Relaxed structures: Pnma InSbS3(001) on R-3m RbTmS2(10-14)

1 cell of InSbS3(001) on 1 of RbTmS2(10-14), with [010] along [1-210]; the film is strained by +4.0% and −4.6% in the plane and +0.7% along its normal. The learned potential PET-MAD placed the film on the substrate, for up to three pairs of terminations. DFT then relaxed up to 6 Å on each side of the interface, with the rest of the substrate held and the rest of the film rigid, and the same atoms of each slab alone.

The interface (6 In, 7 Rb, 32 S, 6 Sb and 7 Tm atoms), relaxed in r2SCAN+rVV10:
58
Lattice="3.9817 0 0 0 8.8867 0 0 0 53.76" pbc="T T F"
Rb 0.005 6.9 7.11
S 1.992 0.661 7.167
Tm 0 2.396 7.614
S 1.991 4.309 7.602
S 0 2.485 10.263
Tm 1.99 4.403 10.368
Rb 1.993 8.766 10.361
S 3.981 6.242 10.578
S 1.991 4.356 13.154
Rb 0 1.751 13.386
Tm 0 6.194 13.386
S 1.991 8.032 13.618
S 0 6.14 16.105
Rb 1.991 3.535 16.337
Tm 1.991 7.978 16.337
S 0 0.929 16.569
S 1.991 7.924 19.056
Tm 0 0.875 19.288
Rb 0 5.319 19.288
S 1.991 2.713 19.519
S 0.002 0.857 22.033
Tm 1.993 2.645 22.216
S 0.002 4.553 22.417
Rb 1.993 7.225 22.395
S 1.994 2.645 24.922
Tm 0.003 4.435 25.019
S 1.994 6.225 25.67
Rb 0.004 0.215 26.058
S 0.005 3.998 27.76
Sb 1.996 5.526 28.444
S 1.996 0.944 28.887
In 0.006 2.391 29.847
S 0.006 6.914 30.272
S 1.996 4.056 30.654
In 1.997 8.629 31.15
S 0.006 1.115 32.041
Sb 0.006 5.582 32.393
S 1.997 7.063 33.206
S 1.995 2.616 34.439
Sb 0.002 1.138 35.223
S 0.007 5.499 35.618
In 1.996 4.123 36.53
S 1.999 8.495 36.951
S 0.004 2.395 37.399
In 0.005 6.76 37.825
S 1.994 5.39 38.736
Sb 1.997 0.86 39.127
S 0.006 8.268 39.916
S 0.006 3.829 41.152
Sb 1.995 5.347 41.929
S 1.998 0.836 42.362
In 0.009 2.241 43.162
S 0.011 6.89 43.62
S 1.997 4.041 44.041
In 1.994 8.686 44.716
S 0.003 1.217 45.484
Sb 0.018 5.505 45.635
S 2 6.945 46.574

The strained slab of Pnma InSbS3(001) alone (6 In, 18 S and 6 Sb atoms), relaxed in r2SCAN+rVV10:
30
Lattice="3.9817 0 0 0 8.8867 0 0 0 32" pbc="T T F"
S 0.011 3.994 6.573
Sb 2.008 5.426 7.524
S 2.001 0.84 7.686
In 0.011 2.265 8.458
S 0.008 6.897 9.129
S 2.002 4.044 9.532
In 2.002 8.698 10.007
S 0.011 1.214 10.812
Sb 0.007 5.599 11.254
S 1.999 7.112 12.027
S 1.997 2.664 13.261
Sb 0.004 1.186 14.044
S 0.009 5.548 14.439
In 1.998 4.172 15.351
S 2.001 8.543 15.772
S 0.006 2.443 16.22
In 0.007 6.808 16.646
S 1.996 5.439 17.557
Sb 1.999 0.909 17.948
S 0.008 8.317 18.737
S 0.008 3.878 19.973
Sb 1.997 5.395 20.75
S 2 0.885 21.183
In 0.01 2.29 21.983
S 0.013 6.939 22.441
S 1.999 4.09 22.863
In 1.996 8.735 23.538
S 0.005 1.266 24.305
Sb 0.019 5.553 24.456
S 2.002 6.994 25.395
